Relaxed structures: P63/mmc Mg(0001) on P42/mnm Ti2N(210)

8 cells of Mg(0001) on 2 of Ti2N(210), with [11-20] along [001]; the film is strained by +1.4% and −3.8% in the plane and +0.6% along its normal. The learned potential PET-MAD placed the film on the substrate, for up to three pairs of terminations. DFT then relaxed up to 6 Å on each side of the interface, with the rest of the substrate held and the rest of the film rigid, and the same atoms of each slab alone.

The interface (Mg40N24Ti48), relaxed in r2SCAN+rVV10:
112
Lattice="6.0471 0 0 0 11.031 0 0 0 38.4" pbc="T T F"
N 1.512 3.309 6.973
N 4.535 3.309 6.973
Ti 1.512 1.462 7.459
Ti 4.536 1.462 7.459
Ti 0.002 7.246 7.502
Ti 3.026 7.246 7.502
N 3.023 0.145 7.567
N 6.046 0.145 7.567
Ti 0 4.208 7.697
Ti 3.023 4.208 7.697
Ti 1.512 9.789 8.049
Ti 4.535 9.789 8.049
N 1.513 7.786 8.688
N 4.537 7.786 8.688
Ti 1.512 5.871 9.549
Ti 4.536 5.871 9.549
Ti 0 0.576 9.67
Ti 3.024 0.576 9.67
N 0 4.44 9.789
N 3.024 4.44 9.789
Ti 0 8.296 10.044
Ti 3.024 8.296 10.044
Ti 1.511 3.054 10.187
Ti 4.534 3.054 10.187
N 1.512 1.106 10.973
N 4.536 1.106 10.973
Ti 1.512 10.184 11.656
Ti 4.536 10.184 11.656
Ti 3.023 5.006 11.807
Ti 6.046 5.006 11.807
N 0 8.825 12.032
N 3.024 8.825 12.032
Ti 0 1.552 12.275
Ti 3.024 1.552 12.275
Ti 1.512 7.479 12.481
Ti 4.535 7.479 12.481
N 1.512 5.516 13.135
N 4.535 5.516 13.135
Ti 1.512 3.552 13.79
Ti 4.535 3.552 13.79
Ti 0 9.421 14.029
Ti 3.024 9.421 14.029
N 0 2.2 14.247
N 3.024 2.2 14.247
Ti 0 6.003 14.461
Ti 3.023 6.003 14.461
Ti 1.512 0.829 14.624
Ti 4.536 0.829 14.624
N 1.512 9.902 15.342
N 4.535 9.902 15.342
Ti 1.511 7.946 16.121
Ti 4.534 7.947 16.121
Ti 0.003 2.721 16.261
Ti 3.026 2.721 16.261
N 3.023 6.577 16.443
N 6.046 6.577 16.443
Ti 0 10.442 16.634
Ti 3.023 10.442 16.634
Ti 1.512 5.176 16.767
Ti 4.536 5.176 16.767
N 1.517 3.237 17.603
N 4.54 3.237 17.603
Ti 1.515 1.248 18.354
Ti 4.538 1.248 18.354
Ti 3.016 6.948 18.453
Ti 6.039 6.948 18.453
N 3.022 10.85 18.684
N 6.046 10.85 18.684
Ti 0.007 3.837 18.824
Ti 3.031 3.837 18.824
Ti 1.51 9.49 18.887
Ti 4.534 9.49 18.887
Mg 2.997 0.105 20.869
Mg 6.021 0.105 20.869
Mg 1.55 5.582 20.86
Mg 4.573 5.582 20.86
Mg 1.468 2.663 21.165
Mg 4.492 2.663 21.165
Mg 0.077 8.193 21.153
Mg 3.1 8.193 21.153
Mg 0.588 4.21 23.613
Mg 3.612 4.21 23.613
Mg 1.056 9.727 23.593
Mg 4.08 9.727 23.593
Mg 2.445 1.418 23.709
Mg 5.469 1.418 23.709
Mg 2.24 6.922 23.71
Mg 5.264 6.922 23.71
Mg 0.837 2.445 26.272
Mg 3.861 2.445 26.272
Mg 2.349 5.202 26.272
Mg 5.372 5.202 26.272
Mg 0.837 7.96 26.272
Mg 3.861 7.96 26.272
Mg 2.349 10.718 26.272
Mg 5.372 10.718 26.272
Mg 2.349 1.46 28.879
Mg 5.372 1.46 28.879
Mg 0.837 4.218 28.879
Mg 3.86 4.218 28.879
Mg 2.349 6.975 28.879
Mg 5.372 6.975 28.879
Mg 0.837 9.733 28.879
Mg 3.86 9.733 28.879
Mg 0.837 2.445 31.509
Mg 3.861 2.445 31.509
Mg 2.349 5.203 31.509
Mg 5.372 5.203 31.509
Mg 0.837 7.96 31.509
Mg 3.861 7.96 31.509
Mg 2.349 10.718 31.509
Mg 5.372 10.718 31.509

The strained slab of P63/mmc Mg(0001) alone (Mg40), relaxed in r2SCAN+rVV10:
40
Lattice="6.0471 0 0 0 11.031 0 0 0 24" pbc="T T F"
Mg 0.798 2.466 6.771
Mg 3.821 2.465 6.769
Mg 2.311 5.222 6.774
Mg 5.333 5.223 6.766
Mg 0.798 7.982 6.773
Mg 3.823 7.98 6.766
Mg 2.308 10.738 6.773
Mg 5.333 10.737 6.769
Mg 2.316 1.47 9.4
Mg 5.339 1.469 9.394
Mg 0.803 4.227 9.399
Mg 3.827 4.228 9.398
Mg 2.312 6.986 9.396
Mg 5.335 6.983 9.397
Mg 0.797 9.743 9.402
Mg 3.824 9.742 9.396
Mg 0.802 2.464 11.998
Mg 3.826 2.464 11.998
Mg 2.314 5.222 11.998
Mg 5.338 5.222 11.998
Mg 0.802 7.979 11.998
Mg 3.826 7.979 11.998
Mg 2.314 10.737 11.998
Mg 5.338 10.737 11.998
Mg 2.314 1.479 14.605
Mg 5.338 1.479 14.605
Mg 0.802 4.237 14.605
Mg 3.826 4.237 14.605
Mg 2.314 6.994 14.605
Mg 5.338 6.994 14.605
Mg 0.802 9.752 14.605
Mg 3.826 9.752 14.605
Mg 0.802 2.464 17.234
Mg 3.826 2.464 17.234
Mg 2.314 5.222 17.234
Mg 5.338 5.222 17.234
Mg 0.802 7.979 17.234
Mg 3.826 7.979 17.234
Mg 2.314 10.737 17.234
Mg 5.338 10.737 17.234

The interface (Mg40N24Ti48), relaxed in r2SCAN+rVV10:
112
Lattice="6.0471 0 0 0 11.031 0 0 0 38.4" pbc="T T F"
Ti 0.002 2.795 7.252
Ti 3.026 2.795 7.252
N 3.02 6.832 7.327
N 6.044 6.832 7.327
Ti 1.512 8.176 7.262
Ti 4.536 8.176 7.262
Ti 3.023 10.81 7.561
Ti 6.046 10.81 7.561
Ti 1.51 5.409 7.791
Ti 4.534 5.409 7.791
N 1.513 3.372 8.427
N 4.536 3.372 8.427
Ti 1.513 1.441 9.291
Ti 4.536 1.441 9.291
Ti 3.022 7.179 9.437
Ti 6.046 7.179 9.437
N 0 0.028 9.597
N 3.024 0.028 9.597
Ti -0.001 3.896 9.784
Ti 3.023 3.896 9.784
Ti 1.512 9.665 9.893
Ti 4.536 9.665 9.893
N 1.512 7.725 10.732
N 4.536 7.725 10.732
Ti 1.511 5.768 11.413
Ti 4.535 5.768 11.413
Ti 0 0.595 11.578
Ti 3.023 0.595 11.578
N 3.023 4.404 11.794
N 6.046 4.404 11.794
Ti 0 8.17 12.034
Ti 3.024 8.17 12.034
Ti 1.512 3.066 12.239
Ti 4.535 3.066 12.239
N 1.512 1.103 12.893
N 4.535 1.103 12.893
Ti 1.512 10.171 13.548
Ti 4.535 10.171 13.548
Ti 0 5.067 13.754
Ti 3.024 5.067 13.754
N 0 8.829 14.003
N 3.024 8.829 14.003
Ti 0 1.589 14.215
Ti 3.023 1.589 14.215
Ti 1.512 7.468 14.402
Ti 4.536 7.468 14.402
N 1.512 5.51 15.092
N 4.536 5.51 15.092
Ti 1.51 3.55 15.811
Ti 4.533 3.55 15.811
Ti 0.003 9.395 15.993
Ti 3.026 9.395 15.993
N 3.022 2.202 16.21
N 6.045 2.202 16.21
Ti 0.002 6.023 16.399
Ti 3.025 6.023 16.399
Ti 1.511 0.801 16.512
Ti 4.534 0.801 16.512
N 1.518 9.901 17.339
N 4.541 9.901 17.339
Ti 1.518 7.911 18.072
Ti 4.541 7.911 18.072
Ti 3.015 2.572 18.284
Ti 6.038 2.572 18.284
N 0.002 6.532 18.44
N 3.026 6.532 18.44
Ti 0.007 10.499 18.552
Ti 3.031 10.499 18.552
Ti 1.511 5.179 18.692
Ti 4.534 5.179 18.692
N 1.499 3.249 19.431
N 4.523 3.249 19.431
Mg 1.495 1.246 20.507
Mg 4.519 1.246 20.507
Mg 0.024 6.839 20.634
Mg 3.048 6.839 20.634
Mg 3.008 3.833 20.899
Mg 6.031 3.833 20.899
Mg 1.544 9.38 20.901
Mg 4.567 9.38 20.901
Mg 0.457 10.811 23.324
Mg 3.481 10.811 23.324
Mg 2.114 2.502 23.427
Mg 5.137 2.503 23.427
Mg 0.875 5.285 23.36
Mg 3.899 5.285 23.36
Mg 2.266 8 23.442
Mg 5.289 8 23.442
Mg 0.662 1.468 25.997
Mg 3.685 1.468 25.997
Mg 2.174 4.226 25.997
Mg 5.197 4.226 25.997
Mg 0.662 6.983 25.997
Mg 3.685 6.983 25.997
Mg 2.174 9.741 25.997
Mg 5.197 9.741 25.997
Mg 2.174 2.453 28.604
Mg 5.197 2.453 28.604
Mg 0.662 5.21 28.604
Mg 3.685 5.21 28.604
Mg 2.174 7.968 28.604
Mg 5.197 7.968 28.604
Mg 0.662 10.726 28.604
Mg 3.685 10.726 28.604
Mg 0.662 1.468 31.234
Mg 3.685 1.468 31.234
Mg 2.174 4.225 31.234
Mg 5.197 4.225 31.234
Mg 0.662 6.983 31.234
Mg 3.685 6.983 31.234
Mg 2.174 9.741 31.234
Mg 5.197 9.741 31.234
